Relaxed point defects in NSrF2KCa (P3m1)

Each is one defect in a periodic cell, named by the atoms that it adds and removes. Nearby atoms may have rearranged, and its site needn't be the most stable one. Unless it was free, the lattice is the bulk crystal's, which may come from another functional.

One interstitial N atom (Ca9F18K9N10Sr9, charge -2, atomic moments summing to 0.7 μB), loosely relaxed in r2SCAN:
55
Lattice="-10.9711 0 0 -5.4855 -9.5012 0 -5.4855 3.1671 9.0838" pbc="T T T"
N -7.312 -6.438 0.016
N -12.791 -3.246 0.002
N -10.963 -0.086 0.024
N -7.31 -0.074 0.032
N -3.664 -0.091 0.02
Sr -9.144 -7.469 1.43
Sr -5.487 -7.467 1.438
Sr -7.311 -4.303 1.428
Sr -9.134 -1.16 1.423
Sr -5.49 -1.157 1.427
Sr -1.829 -1.144 1.427
Sr -12.794 -7.415 1.487
Sr -14.603 -4.325 1.495
Sr -10.994 -4.326 1.507
F -7.32 -8.211 3.051
N -12.803 -5.499 3.063
F -16.559 -5.382 3.138
F -9.033 -5.379 3.14
F -10.525 -2.382 3.061
F -4.098 -2.383 3.057
F -9.186 0.887 3.1
F -5.444 0.887 3.105
F -7.312 -2.221 3.151
F -12.798 -1.297 3.74
K -14.672 -6.491 4.729
K -10.929 -6.485 4.73
K -12.798 -3.475 4.733
K -14.633 -0.147 4.744
K -10.963 -0.145 4.744
K -7.313 -0.065 4.69
K -18.282 -6.433 4.808
K -16.512 -3.324 4.818
K -9.083 -3.325 4.819
F -16.51 -1.148 6.321
F -9.082 -1.145 6.319
F -18.284 -4.378 6.395
F -14.682 -4.392 6.358
F -10.917 -4.385 6.365
F -14.593 1.972 6.353
F -11.004 1.969 6.359
F -7.316 1.97 6.351
F -12.793 -1.153 6.513
Ca -20.113 -5.354 7.921
Ca -12.801 -5.388 7.897
Ca -16.451 -5.343 7.925
Ca -18.289 -2.179 7.931
Ca -14.605 -2.189 7.901
Ca -10.987 -2.184 7.908
Ca -12.803 0.93 7.883
Ca -9.131 0.946 7.902
Ca -16.457 0.956 7.901
N -20.132 -3.26 9.071
N -16.438 -3.247 9.069
N -14.622 -0.093 9.08
N -10.98 -0.084 9.079

One interstitial K atom (Ca9F18K10N9Sr9, charge +1), loosely relaxed in r2SCAN:
55
Lattice="-10.9711 0 0 -5.4855 -9.5012 0 -5.4855 3.1671 9.0838" pbc="T T T"
N -10.972 -0.006 0.134
Sr -7.293 -4.214 1.337
Sr -3.681 -4.21 1.341
Sr -5.49 -1.083 1.335
Sr -12.772 -7.379 1.367
Sr -9.181 -7.367 1.364
Sr -5.479 -7.336 1.414
Sr -10.971 -4.266 1.361
Sr -9.089 -1.078 1.422
Sr -1.88 -1.09 1.417
F -10.972 -8.409 3.019
F -12.769 -5.298 3.019
F -9.179 -5.297 3.023
F -14.43 -8.33 3.087
F -7.514 -8.329 3.073
F -16.459 -5.246 3.068
F -10.971 -2.339 3.081
F -14.669 -2.131 3.067
F -7.281 -2.13 3.066
K -10.973 0.004 3.704
K -10.971 -6.337 4.684
K -7.386 -6.251 4.663
K -14.559 -6.244 4.662
K -12.843 -3.273 4.66
K -9.099 -3.272 4.662
K -16.459 -3.173 4.739
K -7.2 0.013 4.662
K -3.769 0.018 4.661
F -16.454 -7.099 6.131
F -13.067 -1.21 6.14
F -8.875 -1.211 6.137
F -18.303 -4.24 6.329
F -14.608 -4.234 6.328
F -10.971 -4.249 6.323
F -16.451 -1.044 6.326
F -14.655 2.12 6.337
F -7.291 2.122 6.325
K -10.97 -0.011 6.394
Ca -16.454 -5.28 7.813
Ca -18.275 -2.116 7.812
Ca -14.638 -2.119 7.822
Ca -20.115 -5.276 7.892
Ca -12.802 -5.28 7.886
Ca -10.968 -2.37 7.902
Ca -16.462 1.05 7.885
Ca -13.012 1.178 7.901
Ca -8.924 1.181 7.901
N -10.97 -0.006 8.929
N -16.463 -3.175 8.997
N -12.777 -3.191 9.074
N -9.159 -3.184 9.075
N -14.635 0.032 9.073
N -7.309 0.025 9.074
N -12.827 3.158 9.066
N -9.113 3.159 9.075

One interstitial Sr atom (Ca9F18K9N9Sr10, charge +2), relaxed in r2SCAN:
55
Lattice="-10.9711 0 0 -5.4855 -9.5012 0 -5.4855 3.1671 9.0838" pbc="T T T"
N -14.636 -6.332 0.08
N -10.962 -6.328 0.078
N -7.315 -6.255 0.13
N -9.073 -3.208 0.13
N -5.554 -3.207 0.13
N -7.317 -0.01 0.077
Sr -12.797 -7.393 1.522
Sr -9.154 -7.404 1.477
Sr -5.478 -7.402 1.479
Sr -10.987 -4.226 1.48
Sr -3.645 -4.229 1.48
Sr -9.147 -1.043 1.481
Sr -5.485 -1.04 1.478
Sr -7.314 -4.222 1.579
Sr -12.8 -1.056 1.631
F -16.495 -5.261 3.127
F -9.111 -5.259 3.123
F -12.804 -5.203 3.118
F -7.318 -2.152 3.126
F -14.612 -2.1 3.125
F -10.992 -2.103 3.129
F -12.804 1.035 3.127
F -9.214 1.018 3.118
F -5.421 1.016 3.115
K -14.77 -6.256 4.694
K -10.835 -6.257 4.693
K -12.801 -3.132 4.736
K -7.316 -0.16 4.692
K -14.596 -0.02 4.738
K -11.006 -0.021 4.739
K -18.288 -6.35 4.78
K -16.444 -3.16 4.781
K -9.156 -3.163 4.782
F -12.803 -7.391 5.567
F -18.283 -4.227 6.377
F -14.567 -4.109 6.385
F -11.031 -4.105 6.386
F -16.325 -1.064 6.387
F -12.799 -1.064 6.406
F -9.274 -1.07 6.386
F -14.551 1.996 6.389
F -11.051 1.999 6.386
Ca -12.8 -4.736 7.85
Ca -9.616 0.781 7.846
Ca -20.08 -5.26 7.942
Ca -16.492 -5.259 7.946
Ca -18.286 -2.154 7.945
Ca -15.985 0.783 7.851
Sr -7.313 2.109 7.861
Ca -14.623 -2.109 7.963
Ca -10.975 -2.111 7.966
Ca -12.8 1.049 7.964
N -7.315 0.035 9.045
N -9.113 3.146 9.041
N -5.514 3.146 9.042

One interstitial Ca atom (Ca10F18K9N9Sr9, charge +2), loosely relaxed in r2SCAN:
55
Lattice="-10.9711 0 0 -5.4855 -9.5012 0 -5.4855 3.1671 9.0838" pbc="T T T"
N -14.634 -6.334 0.052
N -10.966 -6.338 0.05
N -7.314 -6.276 0.099
N -9.094 -3.2 0.099
N -5.535 -3.203 0.099
N -7.315 0.002 0.053
Sr -12.802 -7.384 1.496
Sr -9.16 -7.384 1.47
Sr -5.47 -7.388 1.469
Sr -10.981 -4.247 1.467
Sr -7.316 -4.222 1.546
Sr -3.648 -4.244 1.47
Sr -9.129 -1.043 1.468
Sr -5.501 -1.047 1.464
Sr -12.802 -1.059 1.678
F -16.473 -5.272 3.131
F -9.133 -5.27 3.131
F -12.801 -5.219 3.123
F -14.616 -2.104 3.122
F -10.987 -2.108 3.121
F -7.315 -2.127 3.133
F -12.803 1.038 3.122
F -9.2 1.023 3.118
F -5.44 1.026 3.115
K -14.711 -6.291 4.715
K -10.891 -6.292 4.716
K -12.8 -3.14 4.739
K -7.316 -0.095 4.716
K -14.607 -0.015 4.738
K -10.997 -0.02 4.74
K -18.288 -6.35 4.772
K -16.444 -3.161 4.774
K -9.154 -3.162 4.774
F -12.801 -7.393 5.882
F -18.284 -4.227 6.363
F -14.569 -4.127 6.374
F -11.026 -4.124 6.374
F -16.342 -1.059 6.378
F -12.802 -1.061 6.382
F -9.257 -1.063 6.379
F -14.565 2.007 6.381
F -11.037 2.006 6.377
Ca -12.799 -4.806 7.829
Ca -16.048 0.817 7.831
Ca -9.553 0.818 7.83
Ca -20.091 -5.264 7.914
Ca -16.482 -5.266 7.913
Ca -18.285 -2.145 7.919
Ca -14.618 -2.109 7.941
Ca -10.981 -2.111 7.94
Ca -12.798 1.046 7.946
Ca -7.316 2.112 8.059
N -7.314 0.06 9.039
N -9.091 3.138 9.039
N -5.538 3.133 9.039

F in place of one N atom (Ca9F19K9N8Sr9, charge +2), relaxed in r2SCAN:
54
Lattice="-10.9711 0 0 -5.4855 -9.5012 0 -5.4855 3.1671 9.0838" pbc="T T T"
N -12.855 -9.491 0.026
N -14.648 -6.388 0.027
N -7.292 -6.389 0.026
N -10.976 -6.338 0.013
N -5.483 -3.168 0.039
N -12.765 -3.127 0.028
N -9.178 -3.123 0.027
F -10.971 0.006 0.025
N -3.605 0.01 0.033
Sr -7.318 -4.225 1.43
Sr -3.658 -4.227 1.433
Sr -5.493 -1.055 1.431
Sr -12.794 -7.385 1.471
Sr -9.154 -7.377 1.466
Sr -5.485 -7.307 1.47
Sr -10.969 -4.239 1.465
Sr -9.073 -1.093 1.467
Sr -1.896 -1.097 1.465
F -16.466 -5.328 3.101
F -12.817 -5.267 3.126
F -9.125 -5.263 3.129
F -14.585 -2.083 3.095
F -7.363 -2.089 3.099
F -10.97 -2.039 3.077
F -12.739 1.021 3.074
F -9.213 1.017 3.081
F -5.487 1.036 3.125
K -18.302 -6.372 4.748
K -14.618 -6.365 4.746
K -10.969 -6.335 4.723
K -16.458 -3.166 4.738
K -12.767 -3.16 4.747
K -14.604 0.025 4.745
K -7.337 0.026 4.746
K -9.179 -3.16 4.751
K -10.977 -0.002 4.79
F -18.322 -4.249 6.346
F -16.453 -1.017 6.349
F -10.972 -4.311 6.404
F -14.594 -4.242 6.352
F -12.819 -1.069 6.362
F -9.127 -1.063 6.36
F -14.705 2.143 6.405
F -10.969 2.129 6.358
F -7.236 2.156 6.401
Ca -19.968 -5.194 7.816
Ca -12.949 -5.198 7.819
Ca -16.457 0.883 7.819
Ca -16.456 -5.279 7.903
Ca -18.284 -2.115 7.905
Ca -14.631 -2.118 7.911
Ca -10.97 -2.107 7.885
Ca -12.795 1.053 7.886
Ca -9.145 1.053 7.884

F in place of one K atom (Ca9F19K8N9Sr9, charge -2), loosely relaxed in r2SCAN:
54
Lattice="-10.9711 0 0 -5.4855 -9.5012 0 -5.4855 3.1671 9.0838" pbc="T T T"
N -5.488 -3.166 0.041
N -10.977 -0.007 0.022
N -12.795 -3.161 0.091
N -9.168 -3.161 0.097
Sr -12.819 -7.405 1.366
Sr -9.143 -7.405 1.365
Sr -5.498 -7.402 1.418
Sr -7.324 -4.237 1.43
Sr -3.657 -4.238 1.435
Sr -5.497 -1.06 1.38
Sr -10.987 -4.247 1.456
Sr -1.816 -1.054 1.458
Sr -9.165 -1.048 1.456
F -10.974 -2.237 2.901
F -14.554 -8.355 2.987
F -10.97 -8.393 3.049
F -7.406 -8.352 2.988
F -16.462 -5.264 3.143
F -12.843 -5.291 3.144
F -9.119 -5.28 3.142
F -14.688 -2.106 3.115
F -7.269 -2.106 3.115
K -14.626 0.075 4.616
K -7.315 0.079 4.603
K -18.261 -6.418 4.733
K -14.676 -6.425 4.743
K -10.977 -6.326 4.68
K -16.465 -3.14 4.788
K -12.736 -2.965 4.799
K -9.213 -2.966 4.799
F -10.97 -1.536 5.716
F -18.309 -4.276 6.273
F -14.623 -4.269 6.273
F -16.451 -0.97 6.296
F -14.677 2.126 6.306
F -7.276 2.124 6.302
F -16.48 -7.253 6.41
F -10.981 -4.442 6.361
F -13.381 -0.899 6.475
F -8.551 -0.889 6.462
Ca -9.129 0.991 7.846
Ca -20.147 -5.296 7.858
Ca -16.465 -5.321 7.852
Ca -12.787 -5.301 7.859
Ca -18.27 -2.09 7.907
Ca -14.669 -2.084 7.903
Ca -10.986 -2.083 7.856
Ca -16.465 1.034 7.908
Ca -12.823 0.992 7.853
N -16.466 -3.193 9.07
N -12.815 -3.17 9.077
N -9.149 -3.169 9.078
N -9.14 3.147 9.076
N -12.818 3.152 9.076

F in place of one Sr atom (Ca9F19K9N9Sr8, charge -1, atomic moments summing to 1.4 μB), loosely relaxed in r2SCAN:
54
Lattice="-10.9711 0 0 -5.4855 -9.5012 0 -5.4855 3.1671 9.0838" pbc="T T T"
N -12.738 -9.487 0.015
N -9.049 -9.448 0.038
N -5.44 -3.112 0.016
N -11.002 -6.325 0.079
N -12.816 -3.197 0.079
Sr -12.845 -7.415 1.436
Sr -7.24 -4.247 1.38
Sr -3.707 -4.247 1.439
Sr -9.131 -0.978 1.384
Sr -5.41 -1.003 1.418
F -6.589 -8.009 1.525
Sr -8.998 -7.402 1.505
Sr -10.966 -4.215 1.471
Sr -1.757 -0.915 1.512
F -7.398 -2.156 3.015
F -9.116 -5.272 3.122
F -16.391 -5.064 3.143
F -14.653 -2.127 3.142
F -10.939 -2.094 3.119
F -5.511 1.065 3.142
F -12.748 -5.237 3.171
F -8.927 1.01 3.151
F -13.293 0.722 3.481
K -18.119 -6.462 4.491
K -10.973 0.182 4.523
K -14.575 -6.301 4.741
K -9.175 -3.197 4.737
K -5.628 -3.107 4.669
K -7.329 -0.148 4.669
K -10.948 -6.381 4.847
K -12.835 -3.108 4.839
K -14.85 -0.116 5.019
F -19.863 -7.324 6.211
F -18.303 -4.292 6.248
F -14.882 -4.068 6.224
F -12.629 -0.872 6.227
F -7.307 1.814 6.234
F -9.201 -1.058 6.25
F -10.882 2.159 6.325
F -10.973 -4.22 6.355
F -16.669 -1.18 6.418
Ca -19.949 -5.348 7.765
Ca -14.817 -2.138 7.826
Ca -10.954 -1.932 7.769
Ca -16.581 0.906 7.835
Ca -12.77 1.072 7.841
Ca -16.343 -5.251 7.908
Ca -18.286 -2.106 7.91
Ca -9.063 1.147 7.905
Ca -12.317 -4.998 8.386
N -12.914 -2.839 8.771
N -16.228 2.913 8.767
N -9.104 -3.142 8.883
N -14.635 0.001 9.039

F in place of one Sr atom (Ca9F19K9N9Sr8, charge -3), loosely relaxed in r2SCAN:
54
Lattice="-10.9711 0 0 -5.4855 -9.5012 0 -5.4855 3.1671 9.0838" pbc="T T T"
N -10.965 -6.349 0.036
N -12.804 -3.168 0.034
N -9.13 -3.17 0.032
N -7.307 0.001 0.001
Sr -12.902 -7.385 1.392
Sr -9.028 -7.392 1.388
Sr -7.252 -4.318 1.388
Sr -3.707 -4.318 1.389
Sr -10.968 -4.228 1.409
Sr -5.481 -1.065 1.417
Sr -9.193 -0.972 1.385
Sr -1.773 -0.967 1.385
F -9.177 -5.261 3.128
F -12.758 -5.249 3.135
F -5.48 -4.701 3.122
F -10.974 -2.16 3.128
F -14.618 -2.115 3.123
F -7.319 -2.109 3.121
F -8.653 0.77 3.122
F -2.325 0.762 3.12
F -5.489 1.053 3.119
F -16.47 -7.383 3.287
K -18.219 -6.371 4.601
K -14.704 -6.375 4.577
K -10.975 0.083 4.578
K -10.972 -6.373 4.749
K -9.115 -3.151 4.748
K -12.83 -3.148 4.759
K -16.455 -3.008 4.808
K -14.761 -0.079 4.81
K -7.189 -0.075 4.818
F -18.203 -4.22 6.228
F -14.714 -4.241 6.228
F -12.832 -0.978 6.233
F -9.121 -0.987 6.23
F -14.584 2.042 6.229
F -7.373 2.057 6.229
F -10.972 -4.229 6.287
F -16.455 -1.056 6.441
F -10.965 2.106 6.415
Ca -16.451 -5.287 7.875
Ca -18.25 -2.1 7.875
Ca -14.655 -2.101 7.872
Ca -16.454 1.018 7.88
Ca -12.792 1.057 7.878
Ca -9.14 1.055 7.874
Ca -20.19 -5.234 7.955
Ca -12.718 -5.237 7.958
Ca -10.965 -2.209 7.953
N -12.917 -3.098 8.898
N -9.017 -3.1 8.902
N -5.481 3.026 8.902
N -10.965 0 9.074
N -9.146 3.163 9.08

F in place of one Sr atom (Ca9F19K9N9Sr8, charge -2, atomic moments summing to 0.7 μB), loosely relaxed in r2SCAN:
54
Lattice="-10.9711 0 0 -5.4855 -9.5012 0 -5.4855 3.1671 9.0838" pbc="T T T"
N -12.815 -9.489 0.011
N -9.14 -9.495 0.001
N -10.929 -6.341 0.042
N -12.793 -3.177 0.026
N -9.116 -3.205 0.034
Sr -12.911 -7.397 1.415
Sr -9.074 -7.44 1.447
Sr -7.236 -4.259 1.43
Sr -3.708 -4.3 1.402
Sr -10.973 -4.227 1.442
Sr -5.487 -1.052 1.427
Sr -9.195 -0.965 1.4
Sr -1.788 -0.984 1.404
F -12.77 -5.277 3.113
F -9.158 -5.28 3.109
F -5.481 -4.693 3.138
F -14.647 -2.106 3.115
F -10.962 -2.136 3.107
F -7.296 -2.115 3.112
F -2.33 0.744 3.144
F -8.65 0.758 3.141
F -5.478 1.045 3.121
F -16.486 -7.376 3.159
K -14.749 -6.386 4.542
K -10.981 0.132 4.542
K -18.189 -6.382 4.58
K -10.967 -6.377 4.735
K -12.825 -3.16 4.701
K -9.109 -3.164 4.724
K -16.441 -3.023 4.833
K -14.735 -0.094 4.841
K -7.195 -0.08 4.838
F -7.387 2.088 6.248
F -18.214 -4.216 6.256
F -14.653 -4.225 6.27
F -10.984 -4.229 6.265
F -12.787 -1.056 6.277
F -9.172 -1.014 6.252
F -14.583 2.052 6.251
F -10.968 2.12 6.41
F -16.428 -1.068 6.486
Ca -10.909 -2.093 7.844
Ca -16.465 -5.279 7.884
Ca -12.762 -5.33 7.867
Ca -20.221 -5.219 7.948
Ca -18.247 -2.095 7.876
Ca -14.655 -2.096 7.891
Ca -16.451 1.018 7.891
Ca -12.8 1.081 7.878
Ca -9.138 1.068 7.881
N -12.872 -3.123 8.906
N -9.04 -3.072 8.893
N -5.516 3.034 8.902
N -10.974 0.008 9.069

F in place of one Ca atom (Ca8F19K9N9Sr9, charge -1, atomic moments summing to 1.4 μB), loosely relaxed in r2SCAN:
54
Lattice="-10.9711 0 0 -5.4855 -9.5012 0 -5.4855 3.1671 9.0838" pbc="T T T"
N -10.938 -6.406 0.03
N -7.293 -6.357 0.008
N -9.071 -3.178 0.023
N -7.344 0.008 0.021
N -9.159 -9.145 0.055
N -12.457 -3.372 0.077
N -5.816 -3.348 0.056
F -3.833 -2.024 0.183
Sr -3.607 -4.118 1.245
Sr -1.902 -1.168 1.254
Sr -12.823 -7.364 1.424
Sr -5.472 -7.412 1.434
Sr -9.189 -1.068 1.424
Sr -5.521 -1.047 1.371
Sr -9.12 -7.322 1.477
Sr -10.906 -4.275 1.472
Sr -7.371 -4.296 1.487
F -16.418 -5.307 3.138
F -12.839 -5.316 3.139
F -9.073 -5.329 3.142
F -14.637 -2.124 3.112
F -10.96 -2.071 3.148
F -7.297 -2.055 3.138
F -12.763 1.018 3.142
F -5.537 0.992 3.135
F -9.144 1.049 3.178
K -18.287 -6.343 4.689
K -10.915 -6.336 4.668
K -16.448 -3.179 4.697
K -12.802 -3.175 4.669
K -9.119 -3.238 4.676
K -14.624 -0.023 4.693
K -14.624 -6.399 4.878
K -10.921 0.02 4.889
K -7.4 0.037 4.924
F -16.67 -7.264 6.304
F -12.56 -7.23 6.28
F -18.26 -4.261 6.285
F -14.615 -4.177 6.281
F -10.979 -4.238 6.283
F -9.17 -1.357 6.272
F -16.417 -1.09 6.289
F -12.848 -1.112 6.28
F -14.6 2.093 6.284
Ca -16.53 -5.261 7.846
Ca -12.73 -5.273 7.839
Ca -10.955 -2.183 7.835
Ca -12.852 1.087 7.844
Ca -20.123 -5.287 7.889
Ca -18.242 -2.091 7.886
Ca -14.623 -2.133 7.886
Ca -16.464 0.994 7.885
N -9.153 -3.175 9.083
N -5.495 3.164 9.08

F in place of one Ca atom (Ca8F19K9N9Sr9, charge -3), loosely relaxed in r2SCAN:
54
Lattice="-10.9711 0 0 -5.4855 -9.5012 0 -5.4855 3.1671 9.0838" pbc="T T T"
N -10.979 -6.345 0.026
N -7.298 -6.343 0.022
N -9.131 -3.154 0.024
N -14.627 -6.347 0.109
N -10.958 0.01 0.103
N -7.323 0.003 0.113
N -9.136 -9.309 0.182
N -12.63 -3.267 0.17
N -5.652 -3.265 0.186
Sr -3.653 -4.134 1.346
Sr -1.898 -1.108 1.339
Sr -10.932 -4.247 1.447
Sr -5.406 -1.099 1.354
Sr -12.798 -7.395 1.473
Sr -5.48 -7.391 1.469
Sr -9.139 -7.348 1.457
Sr -7.345 -4.253 1.456
Sr -9.142 -1.051 1.468
F -9.142 1.054 3.037
F -9.146 -5.274 3.102
F -16.463 -5.294 3.196
F -12.794 -5.282 3.189
F -14.621 -2.112 3.18
F -10.964 -2.119 3.187
F -7.328 -2.112 3.194
F -12.793 1.064 3.191
F -5.49 1.06 3.2
K -10.886 -6.283 4.654
K -7.409 -6.284 4.653
K -9.146 -3.269 4.657
K -16.488 -3.185 4.759
K -12.772 -3.187 4.764
K -14.627 0.032 4.764
K -14.627 -6.364 4.905
K -10.956 0.003 4.876
K -7.348 0.016 4.921
F -9.171 1.051 6.003
F -18.331 -4.247 6.319
F -14.633 -4.151 6.328
F -10.934 -4.249 6.315
F -16.394 -1.096 6.331
F -12.86 -1.095 6.326
F -14.636 2.157 6.317
F -16.962 -7.089 6.399
F -12.305 -7.114 6.396
F -9.133 -1.635 6.402
Ca -16.435 -5.343 7.944
Ca -12.816 -5.338 7.934
Ca -18.32 -2.075 7.938
Ca -14.625 -2.114 7.93
Ca -10.927 -2.063 7.934
Ca -16.503 1.066 7.943
Ca -12.729 1.066 7.937
Ca -20.105 -5.28 7.95

F in place of one Ca atom (Ca8F19K9N9Sr9, charge -2, atomic moments summing to 0.7 μB), loosely relaxed in r2SCAN:
54
Lattice="-10.9711 0 0 -5.4855 -9.5012 0 -5.4855 3.1671 9.0838" pbc="T T T"
N -10.984 -6.31 0.029
N -7.297 -6.304 0.028
N -9.139 -3.151 0.02
N -14.625 -6.374 0.126
N -10.958 -0.016 0.104
N -7.321 -0.01 0.108
N -9.145 -9.296 0.197
N -12.682 -3.272 0.16
N -5.593 -3.271 0.159
Sr -10.946 -4.228 1.436
Sr -7.335 -4.223 1.439
Sr -3.649 -4.244 1.442
Sr -5.405 -1.069 1.379
Sr -1.913 -1.073 1.368
Sr -12.778 -7.413 1.48
Sr -5.506 -7.416 1.474
Sr -9.139 -7.332 1.459
Sr -9.138 -1.066 1.489
F -9.14 -5.226 3.036
F -9.147 1.052 3.043
F -16.45 -5.261 3.171
F -12.799 -5.258 3.174
F -14.629 -2.137 3.171
F -10.991 -2.129 3.169
F -7.302 -2.13 3.18
F -12.798 1.053 3.186
F -5.485 1.053 3.186
K -10.867 -6.265 4.635
K -7.417 -6.264 4.632
K -9.147 -3.266 4.635
K -16.481 -3.178 4.79
K -12.778 -3.176 4.786
K -14.627 0.015 4.761
K -14.628 -6.408 4.934
K -10.925 0.014 4.901
K -7.368 0.025 4.92
F -9.157 1.035 6.096
F -18.341 -4.239 6.337
F -10.926 -4.238 6.334
F -16.407 -1.074 6.346
F -12.847 -1.077 6.345
F -14.627 2.144 6.333
F -16.971 -7.085 6.377
F -12.289 -7.093 6.378
F -14.624 -4.17 6.353
F -9.139 -1.657 6.393
Ca -20.112 -5.292 7.94
Ca -16.438 -5.335 7.934
Ca -12.812 -5.334 7.937
Ca -18.345 -2.134 7.918
Ca -14.628 -2.106 7.89
Ca -10.903 -2.141 7.913
Ca -16.481 1.109 7.895
Ca -12.77 1.116 7.899

N in place of one F atom (Ca9F17K9N10Sr9, charge -2), loosely relaxed in r2SCAN:
54
Lattice="-10.9711 0 0 -5.4855 -9.5012 0 -5.4855 3.1671 9.0838" pbc="T T T"
N -16.457 -9.48 0.035
N -14.64 -6.349 0.032
N -10.97 -6.303 0.005
N -7.303 -6.345 0.036
N -12.784 -3.177 0.002
N -9.162 -3.184 0.002
N -5.482 -3.191 0.121
N -7.348 0.015 0.115
N -3.621 0.006 0.115
Sr -12.78 -7.385 1.412
Sr -9.163 -7.394 1.408
Sr -10.976 -4.215 1.38
Sr -7.323 -4.215 1.409
Sr -3.646 -4.226 1.41
Sr -9.145 -1.076 1.41
Sr -1.824 -1.073 1.414
Sr -5.485 -7.386 1.462
Sr -5.489 -1.045 1.46
F -12.759 -5.253 3.103
F -9.178 -5.253 3.096
F -16.458 -5.23 3.087
F -10.973 -2.158 3.11
F -12.845 1.028 3.085
F -9.105 1.029 3.079
F -14.633 -2.115 3.167
F -7.308 -2.108 3.173
F -5.484 1.057 3.182
K -10.967 -6.294 4.706
K -12.778 -3.184 4.704
K -9.165 -3.181 4.705
K -18.277 -6.347 4.762
K -14.64 -6.349 4.761
K -16.456 -3.228 4.784
K -14.577 0.021 4.783
K -10.971 0.017 4.763
K -7.369 0.034 4.784
F -10.97 -4.212 6.319
F -18.386 -4.145 6.324
F -14.526 -4.147 6.324
F -12.82 -1.192 6.325
F -9.121 -1.185 6.328
F -16.464 -1.058 6.271
F -14.756 2.146 6.321
F -7.185 2.164 6.326
N -10.975 2.114 6.424
Ca -16.455 -5.437 7.827
Ca -12.665 1.13 7.817
Ca -9.283 1.127 7.808
Ca -20.102 -5.288 7.908
Ca -12.814 -5.289 7.911
Ca -18.302 -2.117 7.882
Ca -14.611 -2.124 7.877
Ca -10.974 -2.097 7.922
Ca -16.456 1.075 7.887

N in place of one F atom (Ca9F17K9N10Sr9, charge -1, atomic moments summing to 0.7 μB), loosely relaxed in r2SCAN:
54
Lattice="-10.9711 0 0 -5.4855 -9.5012 0 -5.4855 3.1671 9.0838" pbc="T T T"
N -14.632 -6.337 0.036
N -7.297 -6.342 0.04
N -12.795 -3.175 0.003
N -10.966 0.004 0.032
N -5.48 -3.202 0.087
N -7.312 -0.005 0.052
N -3.633 0.007 0.08
Sr -12.791 -7.392 1.408
Sr -9.146 -7.384 1.421
Sr -5.477 -7.398 1.448
Sr -10.965 -4.222 1.386
Sr -7.327 -4.222 1.428
Sr -3.637 -4.221 1.432
Sr -9.14 -1.069 1.413
Sr -5.477 -1.066 1.438
Sr -1.818 -1.075 1.425
F -16.466 -5.263 3.114
F -12.781 -5.275 3.11
F -9.195 -5.255 3.116
F -10.971 -2.111 3.119
F -12.821 1.05 3.118
F -9.12 1.042 3.121
F -5.488 1.045 3.149
F -14.63 -2.109 3.162
F -7.304 -2.101 3.156
K -10.995 -6.321 4.713
K -12.776 -3.178 4.71
K -9.17 -3.153 4.709
K -18.338 -6.308 4.753
K -14.626 -6.326 4.756
K -16.455 -3.214 4.774
K -14.595 0.018 4.773
K -10.976 0.018 4.767
K -7.34 0.017 4.772
F -14.542 -4.167 6.328
F -10.963 -4.228 6.317
F -18.377 -4.141 6.315
F -12.81 -1.154 6.327
F -16.458 -1.063 6.285
F -9.137 -1.126 6.33
F -14.751 2.136 6.319
F -7.247 2.14 6.334
N -10.988 2.124 6.374
Ca -16.44 -5.356 7.856
Ca -20.114 -5.275 7.898
Ca -12.796 -5.28 7.904
Ca -18.294 -2.127 7.873
Ca -14.606 -2.127 7.886
Ca -10.97 -2.118 7.901
Ca -16.452 1.066 7.878
Ca -12.72 1.07 7.858
Ca -9.203 1.084 7.863
N -16.453 -3.166 9.081
N -14.626 -0.004 9.081

N in place of one K atom (Ca9F18K8N10Sr9, charge -2), loosely relaxed in r2SCAN:
54
Lattice="-10.9711 0 0 -5.4855 -9.5012 0 -5.4855 3.1671 9.0838" pbc="T T T"
N -14.639 -6.321 0.056
N -7.298 -6.321 0.054
N -12.791 -3.177 0.052
N -9.14 -3.175 0.055
N -5.485 -3.167 0.103
N -7.318 -0.002 0.068
N -3.649 0.005 0.058
Sr -10.966 -4.333 1.333
Sr -12.782 -7.381 1.393
Sr -9.15 -7.381 1.4
Sr -16.456 -7.453 1.508
Sr -7.325 -4.222 1.485
Sr -3.637 -4.216 1.483
Sr -5.477 -1.056 1.476
Sr -12.714 -1.042 1.541
Sr -9.22 -1.045 1.541
F -10.972 -2.568 2.905
F -14.454 -8.164 3.013
F -7.483 -8.17 3.018
F -12.775 -5.259 3.157
F -9.169 -5.262 3.162
F -16.454 -5.208 3.184
F -14.658 -2.123 3.164
F -7.273 -2.125 3.165
F -5.484 1.063 3.164
N -10.961 -1.003 3.606
K -14.4 0.023 4.726
K -7.547 0.018 4.72
K -18.264 -6.325 4.777
K -14.661 -6.329 4.784
K -10.975 -6.34 4.773
K -16.453 -3.106 4.839
K -9.261 -2.952 4.778
K -12.675 -2.947 4.779
F -16.459 -0.884 6.234
F -18.375 -4.178 6.295
F -14.537 -4.172 6.3
F -14.607 2.124 6.35
F -7.344 2.116 6.347
F -16.477 -7.237 6.433
F -10.972 -4.246 6.354
F -12.917 -1.059 6.561
F -9.013 -1.062 6.565
Ca -20.124 -5.281 7.917
Ca -16.459 -5.342 7.905
Ca -12.776 -5.281 7.919
Ca -18.337 -2.119 7.887
Ca -14.565 -2.112 7.886
Ca -10.966 -2.068 7.919
Ca -16.451 1.039 7.911
Ca -12.794 1.041 7.933
Ca -9.133 1.039 7.941
N -16.449 -3.195 8.982
N -10.965 -6.328 9.063
